Relaxed structures from a DFT study of Ru substituting for Sc at the Σ5 (310)[001] symmetric tilt grain boundary in L12 Al3Sc

They can include metastable forms and reference structures, such as a clean host or a free molecule. Learned potentials proposed many of the starting structures, and made any amorphous part.

A periodic cell (Al132RuSc43), relaxed in r2SCAN with the first 24 atoms held:
176
Lattice="8.1732 0 0 4.0866 12.923 0 0 0 29.1493" pbc="T T T"
Al 3.065 8.679 0.652
Al 7.152 8.679 0.652
Al 3.065 2.18 0.864
Al 7.152 2.18 0.864
Al 1.022 0.281 1.239
Al 5.108 0.281 1.239
Al 5.108 6.674 1.205
Al 9.195 6.674 1.205
Al 3.065 4.714 1.862
Al 7.152 4.714 1.862
Sc 7.152 11.267 1.947
Sc 11.238 11.267 1.947
Al 3.065 8.885 27.265
Al 7.152 8.885 27.265
Al 3.065 2.257 27.366
Al 7.152 2.257 27.366
Sc 5.108 10.694 28.375
Sc 9.195 10.694 28.375
Al 7.152 12.734 28.604
Al 11.238 12.734 28.604
Sc 5.108 3.984 28.725
Sc 9.195 3.984 28.725
Al 3.065 6.12 28.768
Al 7.152 6.12 28.768
Al 5.11 9.314 2.434
Al 9.196 9.314 2.437
Al 1.024 2.923 2.508
Al 5.111 2.922 2.508
Sc 3.069 7.362 3.221
Sc 7.156 7.363 3.222
Al 3.069 0.926 3.26
Al 7.156 0.925 3.261
Al 5.113 5.436 3.857
Al 9.2 5.435 3.859
Al 5.112 11.915 3.857
Al 9.198 11.915 3.856
Sc 3.072 3.526 4.545
Sc 7.159 3.525 4.545
Al 7.157 9.957 4.497
Al 11.242 9.957 4.497
Al 1.029 1.574 5.163
Al 5.116 1.573 5.162
Al 5.115 8.022 5.156
Al 9.202 8.024 5.155
Al 3.072 6.091 5.824
Al 7.159 6.091 5.824
Sc 7.158 12.555 5.8
Sc 11.245 12.555 5.8
Al 5.117 10.61 6.448
Al 9.204 10.61 6.447
Al 5.117 4.162 6.481
Al 9.204 4.161 6.482
Al 3.075 2.216 7.123
Al 7.162 2.216 7.124
Sc 3.075 8.669 7.12
Sc 7.161 8.669 7.12
Al 1.031 0.282 7.75
Al 5.119 0.283 7.749
Al 5.119 6.734 7.756
Al 9.206 6.732 7.756
Sc 3.078 4.796 8.438
Sc 7.162 4.797 8.438
Al 7.162 11.261 8.383
Al 11.249 11.261 8.384
Al 1.033 2.86 9.085
Al 5.12 2.859 9.086
Al 5.121 9.308 9.058
Al 9.207 9.314 9.053
Sc 3.078 0.91 9.695
Sc 7.164 0.91 9.697
Al 3.08 7.374 9.755
Al 7.167 7.374 9.757
Al 5.121 11.916 10.325
Al 9.208 11.917 10.325
Al 5.123 5.471 10.379
Al 9.21 5.469 10.377
Sc 7.169 9.975 10.927
Sc 11.252 9.973 10.929
Al 3.076 3.454 11.046
Al 7.175 3.453 11.047
Al 1.037 1.541 11.683
Al 5.123 1.542 11.682
Al 5.129 8.078 11.775
Al 9.211 8.077 11.79
Al 7.165 12.494 12.342
Al 11.252 12.492 12.346
Sc 3.09 6.045 12.36
Sc 7.172 6.037 12.368
Al 5.126 4.066 12.735
Al 9.216 4.067 12.742
Al 5.129 10.667 12.821
Al 9.211 10.68 12.809
Sc 3.069 2.26 13.849
Sc 7.175 2.257 13.845
Al 1.032 0.199 14.053
Al 5.116 0.205 14.062
Al 5.147 6.803 14.196
Al 9.223 6.805 14.169
Sc 3.077 8.916 14.188
Sc 7.198 8.915 14.188
Al 5.122 4.281 15.28
Al 9.194 4.346 15.351
Al 5.129 10.741 15.467
Al 9.214 10.746 15.453
Al 7.231 6.245 15.836
Al 3.062 6.258 15.795
Al 7.155 12.679 15.843
Al 11.247 12.677 15.837
Al 5.141 8.207 16.441
Al 9.219 8.181 16.441
Sc 1.022 1.685 16.519
Sc 5.098 1.7 16.544
Al 7.169 3.643 17.06
Al 3.007 3.707 17.065
Al 7.174 9.999 17.074
Al 11.254 9.998 17.072
Sc 5.134 5.588 17.802
Al 5.107 12.017 17.82
Al 9.192 12.031 17.825
Ru 8.975 5.29 18.104
Al 2.962 7.414 18.342
Al 3.05 1.044 18.43
Al 7.15 1.032 18.427
Al 7.258 7.431 18.373
Al 0.995 2.966 19.085
Al 5.082 2.998 19.073
Sc 5.113 9.384 19.088
Sc 9.2 9.445 19.106
Al 2.985 4.918 19.646
Al 7.125 4.883 19.745
Al 7.146 11.358 19.715
Al 11.242 11.357 19.715
Al 9.181 6.805 20.309
Sc 1.017 0.373 20.366
Sc 5.098 0.388 20.356
Al 5.089 6.823 20.362
Al 3.046 2.335 21.002
Al 7.137 2.32 21.02
Al 3.047 8.75 21.006
Al 7.161 8.756 21.014
Sc 5.087 4.268 21.679
Sc 9.178 4.261 21.7
Al 5.104 10.71 21.669
Al 9.189 10.711 21.674
Al 3.045 6.199 22.283
Al 7.143 6.199 22.302
Al 7.144 12.649 22.301
Al 11.235 12.648 22.3
Al 1.013 1.675 22.949
Al 5.099 1.68 22.941
Sc 5.098 8.125 22.955
Sc 9.192 8.127 22.978
Al 3.053 3.628 23.615
Al 7.142 3.627 23.624
Al 7.148 10.068 23.625
Al 11.235 10.069 23.626
Sc 5.104 12.026 24.244
Sc 9.191 12.024 24.237
Al 5.099 5.562 24.308
Al 9.186 5.56 24.31
Al 3.061 1.02 24.875
Al 7.147 1.022 24.876
Al 3.062 7.457 24.927
Al 7.149 7.458 24.926
Sc 1.018 2.965 25.488
Sc 5.1 2.964 25.482
Al 5.105 9.477 25.578
Al 9.193 9.479 25.583
Al 7.149 11.397 26.22
Al 11.234 11.397 26.219
Al 3.061 4.861 26.338
Al 7.147 4.859 26.336
Al 1.02 0.442 26.893
Al 5.107 0.443 26.892
Sc 5.106 6.898 26.938
Sc 9.192 6.896 26.931

A periodic cell (Al132RuSc43), relaxed in r2SCAN with the first 24 atoms held:
176
Lattice="8.1732 0 0 4.0866 12.923 0 0 0 29.1493" pbc="T T T"
Al 3.065 8.679 0.652
Al 7.152 8.679 0.652
Al 3.065 2.18 0.864
Al 7.152 2.18 0.864
Al 1.022 0.281 1.239
Al 5.108 0.281 1.239
Al 5.108 6.674 1.205
Al 9.195 6.674 1.205
Al 3.065 4.714 1.862
Al 7.152 4.714 1.862
Sc 7.152 11.267 1.947
Sc 11.238 11.267 1.947
Al 3.065 8.885 27.265
Al 7.152 8.885 27.265
Al 3.065 2.257 27.366
Al 7.152 2.257 27.366
Sc 5.108 10.694 28.375
Sc 9.195 10.694 28.375
Al 7.152 12.734 28.604
Al 11.238 12.734 28.604
Sc 5.108 3.984 28.725
Sc 9.195 3.984 28.725
Al 3.065 6.12 28.768
Al 7.152 6.12 28.768
Al 5.108 9.305 2.432
Al 9.194 9.305 2.432
Al 1.022 2.916 2.5
Al 5.109 2.916 2.5
Al 3.066 0.912 3.249
Sc 3.065 7.347 3.219
Sc 7.152 7.345 3.221
Al 7.152 0.913 3.252
Al 5.107 11.893 3.845
Al 9.195 11.891 3.845
Al 5.108 5.42 3.852
Al 9.196 5.42 3.852
Sc 3.066 3.508 4.53
Sc 7.152 3.506 4.534
Al 7.151 9.928 4.486
Al 11.238 9.93 4.489
Al 1.023 1.547 5.141
Al 5.107 1.548 5.141
Al 5.109 7.992 5.155
Al 9.195 7.992 5.155
Al 3.064 6.062 5.819
Al 7.151 6.06 5.826
Sc 7.151 12.517 5.771
Sc 11.237 12.522 5.775
Al 5.109 10.566 6.427
Al 9.195 10.566 6.427
Al 5.111 4.133 6.47
Al 9.192 4.133 6.469
Al 3.064 2.177 7.083
Al 7.151 2.183 7.095
Sc 3.064 8.622 7.122
Sc 7.151 8.619 7.118
Al 1.023 0.236 7.701
Al 5.106 0.236 7.701
Al 5.109 6.688 7.774
Al 9.193 6.688 7.773
Al 7.15 11.208 8.348
Sc 3.063 4.761 8.411
Sc 7.15 4.757 8.445
Al 11.236 11.207 8.357
Al 1.008 2.815 9.031
Al 5.119 2.815 9.031
Al 5.107 9.248 9.054
Al 9.194 9.249 9.054
Sc 7.15 0.845 9.633
Sc 3.063 0.857 9.633
Al 3.063 7.32 9.768
Al 7.15 7.304 9.809
Al 5.092 11.852 10.27
Al 9.207 11.852 10.269
Al 5.11 5.395 10.429
Al 9.188 5.395 10.43
Al 3.065 3.435 10.898
Sc 7.15 9.927 10.9
Sc 11.237 9.933 10.925
Al 7.151 3.382 11.056
Al 0.977 1.443 11.557
Al 5.15 1.444 11.557
Al 5.122 8.027 11.782
Al 9.178 8.026 11.781
Al 7.15 12.425 12.199
Sc 3.063 6.019 12.393
Al 11.237 12.472 12.37
Sc 7.151 5.869 12.536
Al 4.951 3.832 12.773
Al 9.352 3.829 12.773
Al 5.118 10.696 12.783
Al 9.181 10.697 12.783
Ru 3.064 1.924 12.885
Sc 7.15 2.225 13.8
Al 1.178 0.319 13.993
Al 4.95 0.318 13.99
Al 5.086 6.897 14.224
Al 9.216 6.901 14.224
Sc 7.149 9.013 14.17
Sc 3.064 9.051 14.171
Al 5.326 4.392 15.226
Al 8.978 4.395 15.224
Al 5.107 10.845 15.427
Al 9.191 10.844 15.427
Al 11.239 12.756 15.726
Al 3.065 6.301 15.802
Al 7.151 6.408 15.821
Al 7.151 12.619 15.912
Sc 1.066 1.75 16.472
Sc 5.064 1.749 16.472
Al 5.096 8.294 16.46
Al 9.208 8.296 16.46
Al 3.066 3.723 17.04
Al 7.152 3.64 17.116
Al 7.15 10.061 17.093
Al 11.237 10.082 17.088
Sc 5.107 5.625 17.811
Sc 9.195 5.625 17.811
Al 5.085 12.058 17.829
Al 9.218 12.059 17.828
Al 3.065 1.076 18.412
Al 7.152 1.062 18.392
Al 3.064 7.554 18.445
Al 7.15 7.541 18.453
Al 1.028 3.02 19.07
Al 5.101 3.02 19.07
Sc 9.195 9.45 19.134
Sc 5.106 9.45 19.134
Al 3.064 4.946 19.732
Al 7.15 4.945 19.737
Al 7.15 11.402 19.719
Al 11.237 11.405 19.727
Sc 1.025 0.418 20.358
Sc 5.106 0.417 20.357
Al 5.103 6.877 20.403
Al 9.2 6.876 20.404
Al 3.065 2.361 21.019
Al 7.151 2.362 20.997
Al 3.064 8.806 21.057
Al 7.151 8.81 21.059
Sc 5.109 4.296 21.695
Sc 9.194 4.296 21.695
Al 5.112 10.753 21.691
Al 9.192 10.753 21.69
Al 3.065 6.228 22.331
Al 7.151 6.23 22.332
Al 7.152 12.683 22.308
Al 11.239 12.684 22.304
Al 1.022 1.703 22.947
Al 5.109 1.703 22.947
Sc 5.108 8.162 23.004
Sc 9.196 8.162 23.003
Al 3.065 3.648 23.626
Al 7.152 3.649 23.625
Al 7.153 10.101 23.647
Al 11.24 10.1 23.645
Al 5.109 5.582 24.326
Al 9.194 5.582 24.326
Sc 9.196 12.05 24.252
Sc 5.108 12.05 24.253
Al 3.066 1.041 24.875
Al 7.152 1.041 24.876
Al 3.067 7.471 24.943
Al 7.153 7.471 24.943
Sc 1.021 2.978 25.491
Sc 5.109 2.978 25.491
Al 5.108 9.498 25.594
Al 9.195 9.498 25.593
Al 7.151 11.411 26.227
Al 11.237 11.41 26.227
Al 3.065 4.87 26.344
Al 7.152 4.869 26.343
Al 1.022 0.453 26.899
Al 5.108 0.452 26.899
Sc 5.108 6.907 26.948
Sc 9.195 6.907 26.948

A slab (Al132RuSc43), relaxed in r2SCAN with the first 24 atoms held:
176
Lattice="8.1732 0 0 4.0866 12.923 0 0 0 42.1" pbc="T T F"
Al 3.065 2.261 19.645
Al 7.152 2.261 19.645
Al 3.065 8.894 19.55
Al 7.152 8.894 19.55
Sc 5.108 10.706 20.662
Sc 9.195 10.706 20.662
Al 7.152 12.741 20.888
Al 11.238 12.741 20.888
Sc 5.108 3.992 20.997
Sc 9.195 3.992 20.997
Al 3.065 6.126 21.046
Al 7.152 6.126 21.046
Al 3.065 8.679 22.084
Al 7.152 8.679 22.084
Al 3.065 2.187 22.296
Al 7.152 2.187 22.296
Al 5.108 6.667 22.637
Al 9.195 6.667 22.637
Al 1.022 0.276 22.675
Al 5.108 0.276 22.675
Al 3.065 4.716 23.289
Al 7.152 4.716 23.289
Sc 7.152 11.261 23.374
Sc 11.238 11.261 23.374
Al 4.903 6.966 6.48
Al 9.398 6.972 6.481
Sc 7.149 9.031 6.619
Ru 3.065 8.761 7.21
Al 4.837 10.682 7.408
Al 9.464 10.679 7.412
Al 4.993 4.454 7.46
Al 9.309 4.454 7.46
Al 7.151 12.266 7.832
Al 7.153 6.456 8.105
Al 11.237 12.621 8.147
Al 3.065 6.402 8.316
Sc 1.079 1.688 8.556
Sc 5.052 1.689 8.558
Al 5.057 8.263 8.838
Al 9.243 8.263 8.839
Al 7.149 3.696 9.13
Al 3.064 3.686 9.326
Al 7.154 10.008 9.377
Al 11.238 10.02 9.456
Al 5.1 11.959 9.958
Al 9.203 11.958 9.957
Sc 5.138 5.626 10.163
Sc 9.165 5.627 10.164
Al 3.065 1.024 10.566
Al 7.153 1.05 10.556
Al 3.066 7.514 10.835
Al 7.154 7.531 10.778
Al 1.012 2.974 11.262
Al 5.121 2.974 11.261
Sc 5.114 9.431 11.487
Sc 9.192 9.432 11.488
Al 3.065 4.885 12.013
Al 7.152 4.892 12.02
Al 7.153 11.374 11.973
Al 11.24 11.39 11.961
Sc 1.027 0.384 12.565
Sc 5.105 0.384 12.563
Al 5.116 6.847 12.733
Al 9.19 6.846 12.732
Al 3.064 2.324 13.229
Al 7.153 2.321 13.24
Al 3.065 8.797 13.383
Al 7.151 8.792 13.378
Sc 5.111 4.251 13.962
Sc 9.194 4.252 13.962
Al 5.111 10.749 13.975
Al 9.196 10.748 13.976
Al 3.066 6.197 14.635
Al 7.152 6.197 14.632
Al 7.152 12.676 14.558
Al 11.239 12.675 14.554
Al 1.027 1.677 15.194
Al 5.104 1.677 15.195
Sc 5.108 8.149 15.304
Sc 9.197 8.149 15.303
Al 3.065 3.626 15.892
Al 7.152 3.625 15.894
Al 7.153 10.095 15.932
Al 11.239 10.095 15.935
Sc 5.108 12.046 16.528
Sc 9.197 12.045 16.528
Al 5.11 5.563 16.611
Al 9.194 5.563 16.611
Al 3.065 1.033 17.143
Al 7.152 1.033 17.142
Al 3.065 7.455 17.235
Al 7.152 7.458 17.233
Sc 1.022 2.962 17.759
Sc 5.109 2.962 17.758
Al 5.109 9.498 17.88
Al 9.195 9.497 17.88
Al 7.153 11.415 18.505
Al 11.24 11.415 18.507
Al 3.065 4.863 18.621
Al 7.152 4.863 18.622
Al 1.022 0.453 19.175
Al 5.109 0.453 19.175
Sc 5.109 6.91 19.231
Sc 9.195 6.91 19.23
Al 1.021 2.923 23.929
Al 5.107 2.923 23.929
Al 5.109 9.308 23.864
Al 9.195 9.308 23.864
Sc 3.065 7.354 24.644
Sc 7.152 7.354 24.644
Al 3.064 0.915 24.686
Al 7.151 0.915 24.686
Al 5.108 5.429 25.287
Al 9.194 5.429 25.287
Al 5.109 11.903 25.281
Al 9.195 11.903 25.281
Al 7.152 9.945 25.919
Al 11.238 9.945 25.919
Sc 3.063 3.515 25.958
Sc 7.15 3.515 25.959
Al 1.021 1.564 26.587
Al 5.107 1.564 26.587
Al 5.108 8.012 26.576
Al 9.195 8.012 26.576
Al 3.063 6.079 27.248
Al 7.15 6.079 27.248
Sc 7.152 12.541 27.221
Sc 11.238 12.541 27.221
Al 5.107 4.145 27.904
Al 9.193 4.146 27.904
Al 5.108 10.597 27.869
Al 9.194 10.597 27.869
Al 3.064 2.207 28.544
Al 7.15 2.207 28.544
Sc 3.065 8.654 28.533
Sc 7.151 8.654 28.533
Al 1.022 0.276 29.169
Al 5.109 0.276 29.169
Al 5.108 6.726 29.18
Al 9.194 6.726 29.18
Al 7.152 11.249 29.812
Al 11.239 11.249 29.813
Sc 3.064 4.79 29.867
Sc 7.151 4.79 29.866
Al 1.022 2.849 30.499
Al 5.109 2.849 30.499
Al 5.108 9.3 30.47
Al 9.194 9.3 30.47
Sc 3.065 0.906 31.114
Sc 7.152 0.906 31.114
Al 3.064 7.375 31.181
Al 7.151 7.375 31.181
Al 5.109 11.906 31.744
Al 9.195 11.906 31.744
Al 5.108 5.421 31.834
Al 9.195 5.421 31.834
Sc 7.152 9.973 32.369
Sc 11.239 9.972 32.369
Al 3.064 3.47 32.478
Al 7.151 3.47 32.478
Al 1.022 1.519 33.117
Al 5.108 1.519 33.117
Al 5.107 8.033 33.09
Al 9.194 8.033 33.09
Sc 3.064 6.075 33.779
Sc 7.151 6.075 33.779
Al 7.152 12.476 33.857
Al 11.238 12.476 33.857
Al 5.108 4.101 34.297
Al 9.194 4.101 34.297
Al 5.11 10.724 34.255
Al 9.197 10.724 34.255
Sc 3.064 2.187 35.085
Sc 7.151 2.187 35.085
Al 1.02 0.211 35.593
Al 5.106 0.211 35.593

A slab (Al132RuSc43), relaxed in r2SCAN with the first 24 atoms held:
176
Lattice="8.1732 0 0 4.0866 12.923 0 0 0 42.1" pbc="T T F"
Al 3.065 2.261 19.645
Al 7.152 2.261 19.645
Al 3.065 8.894 19.55
Al 7.152 8.894 19.55
Sc 5.108 10.706 20.662
Sc 9.195 10.706 20.662
Al 7.152 12.741 20.888
Al 11.238 12.741 20.888
Sc 5.108 3.992 20.997
Sc 9.195 3.992 20.997
Al 3.065 6.126 21.046
Al 7.152 6.126 21.046
Al 3.065 8.679 22.084
Al 7.152 8.679 22.084
Al 3.065 2.187 22.296
Al 7.152 2.187 22.296
Al 5.108 6.667 22.637
Al 9.195 6.667 22.637
Al 1.022 0.276 22.675
Al 5.108 0.276 22.675
Al 3.065 4.716 23.289
Al 7.152 4.716 23.289
Sc 7.152 11.261 23.374
Sc 11.238 11.261 23.374
Al 5.108 6.749 6.494
Al 9.195 6.749 6.493
Sc 3.064 8.953 6.643
Sc 7.151 8.953 6.643
Al 5.105 4.301 7.476
Al 9.191 4.301 7.476
Al 5.11 10.806 7.563
Al 9.197 10.805 7.564
Al 7.153 12.478 8.048
Al 11.239 12.478 8.047
Al 3.066 6.317 8.168
Al 7.153 6.317 8.168
Sc 1.024 1.639 8.609
Sc 5.111 1.639 8.609
Al 5.105 8.257 8.773
Al 9.192 8.257 8.773
Al 3.063 3.64 9.278
Al 7.15 3.64 9.278
Al 7.153 10.036 9.411
Al 11.239 10.036 9.411
Al 5.109 11.982 10.047
Al 9.195 11.982 10.047
Sc 5.108 5.612 10.134
Sc 9.195 5.612 10.134
Al 3.066 1.012 10.601
Al 7.152 1.012 10.601
Al 3.066 7.519 10.752
Al 7.153 7.519 10.752
Al 1.024 2.97 11.286
Al 5.111 2.97 11.286
Sc 5.109 9.42 11.467
Sc 9.196 9.42 11.467
Al 3.066 4.886 12.008
Al 7.153 4.886 12.008
Al 7.153 11.374 11.992
Al 11.239 11.374 11.992
Sc 1.023 0.383 12.596
Sc 5.109 0.383 12.596
Al 5.11 6.838 12.707
Al 9.196 6.838 12.707
Al 3.066 2.325 13.254
Al 7.153 2.325 13.254
Al 3.065 8.787 13.363
Al 7.151 8.787 13.364
Sc 5.11 4.253 13.965
Sc 9.196 4.253 13.965
Al 5.11 10.739 13.974
Al 9.196 10.739 13.974
Al 3.066 6.197 14.622
Al 7.153 6.197 14.622
Al 7.153 12.67 14.571
Al 11.239 12.671 14.571
Al 1.022 1.68 15.209
Al 5.109 1.68 15.209
Sc 5.109 8.145 15.291
Sc 9.196 8.145 15.291
Al 3.066 3.628 15.897
Al 7.152 3.628 15.897
Al 7.152 10.089 15.929
Al 11.239 10.089 15.929
Sc 5.109 12.041 16.53
Sc 9.196 12.041 16.53
Al 5.109 5.564 16.607
Al 9.196 5.564 16.607
Al 3.065 1.032 17.149
Al 7.152 1.032 17.149
Al 3.065 7.459 17.228
Al 7.152 7.459 17.228
Sc 1.022 2.965 17.763
Sc 5.109 2.965 17.763
Al 5.109 9.494 17.878
Al 9.195 9.494 17.878
Al 7.152 11.413 18.508
Al 11.239 11.412 18.507
Al 3.066 4.864 18.62
Al 7.152 4.865 18.62
Al 1.022 0.453 19.177
Al 5.108 0.453 19.177
Sc 5.108 6.908 19.226
Sc 9.195 6.908 19.226
Al 1.02 2.921 23.926
Al 5.108 2.92 23.927
Al 5.11 9.31 23.866
Al 9.195 9.311 23.866
Sc 3.065 7.359 24.642
Sc 7.152 7.358 24.647
Al 3.064 0.91 24.687
Al 7.151 0.911 24.688
Al 5.107 5.429 25.278
Al 9.196 5.429 25.279
Al 5.11 11.901 25.287
Al 9.194 11.902 25.286
Sc 3.063 3.51 25.947
Al 7.152 9.95 25.925
Al 11.239 9.95 25.922
Sc 7.151 3.514 25.951
Al 1.021 1.558 26.585
Al 5.107 1.558 26.584
Al 5.108 8.02 26.577
Al 9.195 8.02 26.577
Al 3.064 6.08 27.232
Al 7.151 6.085 27.243
Sc 7.152 12.532 27.237
Sc 11.239 12.538 27.232
Al 5.106 4.143 27.882
Al 9.195 4.142 27.882
Al 5.107 10.6 27.89
Al 9.195 10.6 27.89
Al 3.064 2.203 28.53
Al 7.151 2.205 28.54
Sc 3.065 8.666 28.525
Sc 7.151 8.666 28.545
Al 1.023 0.275 29.186
Al 5.107 0.274 29.186
Al 5.112 6.736 29.174
Al 9.189 6.736 29.174
Sc 3.065 4.783 29.824
Sc 7.151 4.793 29.83
Al 11.239 11.263 29.825
Al 7.151 11.241 29.868
Al 1.015 2.858 30.49
Al 5.117 2.857 30.489
Al 5.106 9.288 30.513
Al 9.197 9.287 30.514
Sc 3.066 0.926 31.119
Sc 7.152 0.931 31.131
Al 3.064 7.396 31.105
Al 7.151 7.358 31.199
Al 5.128 5.439 31.77
Al 9.175 5.439 31.767
Al 5.126 11.92 31.789
Al 9.178 11.92 31.79
Al 3.066 3.48 32.432
Sc 11.239 10.026 32.369
Al 7.151 3.554 32.458
Sc 7.15 9.898 32.485
Al 1.034 1.611 33.121
Al 5.099 1.613 33.121
Ru 3.064 5.917 33.09
Al 4.909 7.902 33.188
Al 9.391 7.903 33.189
Sc 7.15 6.117 33.805
Al 11.239 12.549 33.847
Al 7.152 12.474 33.908
Al 4.951 4.326 34.287
Al 9.353 4.326 34.286
Al 5.06 10.751 34.298
Al 9.245 10.75 34.297
Sc 3.066 2.223 35.104
Sc 7.153 2.367 35.069
Al 0.986 0.297 35.584
Al 5.146 0.297 35.582

A slab (Al132RuSc43), relaxed in r2SCAN with the first 24 atoms held:
176
Lattice="8.1732 0 0 4.0866 12.923 0 0 0 42.1" pbc="T T F"
Al 3.065 2.261 19.645
Al 7.152 2.261 19.645
Al 3.065 8.894 19.55
Al 7.152 8.894 19.55
Sc 5.108 10.706 20.662
Sc 9.195 10.706 20.662
Al 7.152 12.741 20.888
Al 11.238 12.741 20.888
Sc 5.108 3.992 20.997
Sc 9.195 3.992 20.997
Al 3.065 6.126 21.046
Al 7.152 6.126 21.046
Al 3.065 8.679 22.084
Al 7.152 8.679 22.084
Al 3.065 2.187 22.296
Al 7.152 2.187 22.296
Al 5.108 6.667 22.637
Al 9.195 6.667 22.637
Al 1.022 0.276 22.675
Al 5.108 0.276 22.675
Al 3.065 4.716 23.289
Al 7.152 4.716 23.289
Sc 7.152 11.261 23.374
Sc 11.238 11.261 23.374
Al 5.108 6.748 6.496
Al 9.195 6.748 6.496
Sc 3.064 8.95 6.649
Sc 7.151 8.951 6.649
Al 5.105 4.299 7.476
Al 9.191 4.299 7.476
Al 5.11 10.805 7.564
Al 9.197 10.805 7.563
Al 7.152 12.476 8.048
Al 11.239 12.476 8.048
Al 3.066 6.314 8.17
Al 7.153 6.314 8.17
Sc 1.024 1.637 8.607
Sc 5.111 1.637 8.607
Al 5.105 8.255 8.776
Al 9.192 8.255 8.776
Al 3.063 3.638 9.278
Al 7.15 3.638 9.278
Al 7.153 10.035 9.414
Al 11.239 10.035 9.414
Al 5.109 11.98 10.048
Al 9.195 11.98 10.047
Sc 5.109 5.61 10.135
Sc 9.195 5.61 10.135
Al 3.065 1.011 10.6
Al 7.152 1.011 10.6
Al 3.066 7.518 10.752
Al 7.153 7.518 10.752
Al 1.024 2.967 11.285
Al 5.111 2.967 11.285
Sc 5.109 9.419 11.468
Sc 9.196 9.419 11.468
Al 3.066 4.884 12.009
Al 7.152 4.884 12.009
Al 7.153 11.373 11.992
Al 11.239 11.373 11.992
Sc 1.023 0.381 12.596
Sc 5.109 0.381 12.596
Al 5.109 6.837 12.707
Al 9.196 6.837 12.707
Al 3.066 2.324 13.254
Al 7.152 2.324 13.254
Al 3.065 8.786 13.364
Al 7.151 8.786 13.364
Sc 5.109 4.252 13.965
Sc 9.196 4.252 13.965
Al 5.11 10.738 13.975
Al 9.196 10.738 13.975
Al 3.066 6.195 14.622
Al 7.153 6.196 14.622
Al 7.153 12.669 14.571
Al 11.239 12.669 14.571
Al 1.022 1.68 15.209
Al 5.109 1.679 15.209
Sc 5.109 8.144 15.291
Sc 9.196 8.144 15.291
Al 3.066 3.627 15.897
Al 7.152 3.627 15.897
Al 7.152 10.088 15.929
Al 11.239 10.089 15.929
Sc 5.109 12.04 16.53
Sc 9.196 12.04 16.53
Al 5.109 5.564 16.607
Al 9.195 5.564 16.607
Al 3.065 1.031 17.149
Al 7.152 1.031 17.149
Al 3.065 7.459 17.228
Al 7.152 7.459 17.228
Sc 1.022 2.965 17.763
Sc 5.109 2.965 17.763
Al 5.109 9.494 17.878
Al 9.195 9.494 17.878
Al 7.152 11.413 18.508
Al 11.239 11.413 18.507
Al 3.066 4.864 18.621
Al 7.152 4.864 18.621
Al 1.022 0.453 19.177
Al 5.108 0.453 19.177
Sc 5.109 6.909 19.226
Sc 9.195 6.909 19.226
Al 1.02 2.923 23.928
Al 5.108 2.922 23.929
Al 5.109 9.307 23.864
Al 9.196 9.308 23.865
Sc 3.065 7.357 24.646
Sc 7.152 7.356 24.645
Al 3.064 0.914 24.685
Al 7.151 0.915 24.686
Al 5.109 5.434 25.286
Al 9.195 5.434 25.286
Al 5.109 11.9 25.281
Al 9.196 11.9 25.281
Al 7.153 9.943 25.924
Al 11.239 9.946 25.924
Sc 3.064 3.52 25.953
Sc 7.151 3.52 25.959
Al 1.022 1.561 26.576
Al 5.107 1.561 26.578
Al 5.11 8.015 26.585
Al 9.194 8.015 26.585
Al 3.066 6.089 27.25
Sc 7.152 12.533 27.219
Sc 11.239 12.534 27.223
Al 7.151 6.087 27.253
Al 5.108 4.157 27.894
Al 9.194 4.156 27.894
Al 5.109 10.592 27.875
Al 9.194 10.591 27.875
Al 3.065 2.208 28.522
Al 7.151 2.21 28.529
Sc 3.066 8.66 28.552
Sc 7.152 8.652 28.553
Al 1.025 0.27 29.154
Al 5.108 0.27 29.153
Al 5.108 6.734 29.204
Al 9.196 6.733 29.204
Sc 3.066 4.801 29.842
Al 7.152 11.247 29.82
Al 11.239 11.242 29.834
Sc 7.152 4.803 29.862
Al 1.014 2.865 30.467
Al 5.119 2.864 30.466
Al 5.105 9.292 30.51
Al 9.199 9.292 30.51
Sc 3.066 0.923 31.099
Sc 7.154 0.905 31.082
Al 3.065 7.387 31.209
Al 7.153 7.365 31.224
Al 5.1 11.905 31.744
Al 9.207 11.906 31.743
Al 5.104 5.411 31.857
Al 9.203 5.412 31.856
Al 3.065 3.521 32.377
Sc 7.153 9.97 32.389
Al 7.153 3.462 32.467
Sc 11.239 9.991 32.45
Al 0.977 1.554 33.013
Al 5.156 1.553 33.013
Al 5.123 8.021 33.135
Al 9.18 8.02 33.133
Al 7.153 12.475 33.736
Sc 7.152 5.968 33.838
Sc 3.066 6.099 33.799
Al 11.24 12.57 33.923
Ru 3.066 1.981 34.326
Al 5.121 10.837 34.291
Al 9.186 10.838 34.292
Al 4.957 3.979 34.376
Al 9.348 3.982 34.376
Sc 7.155 2.276 35.095
Al 1.223 0.476 35.482
Al 4.908 0.48 35.482
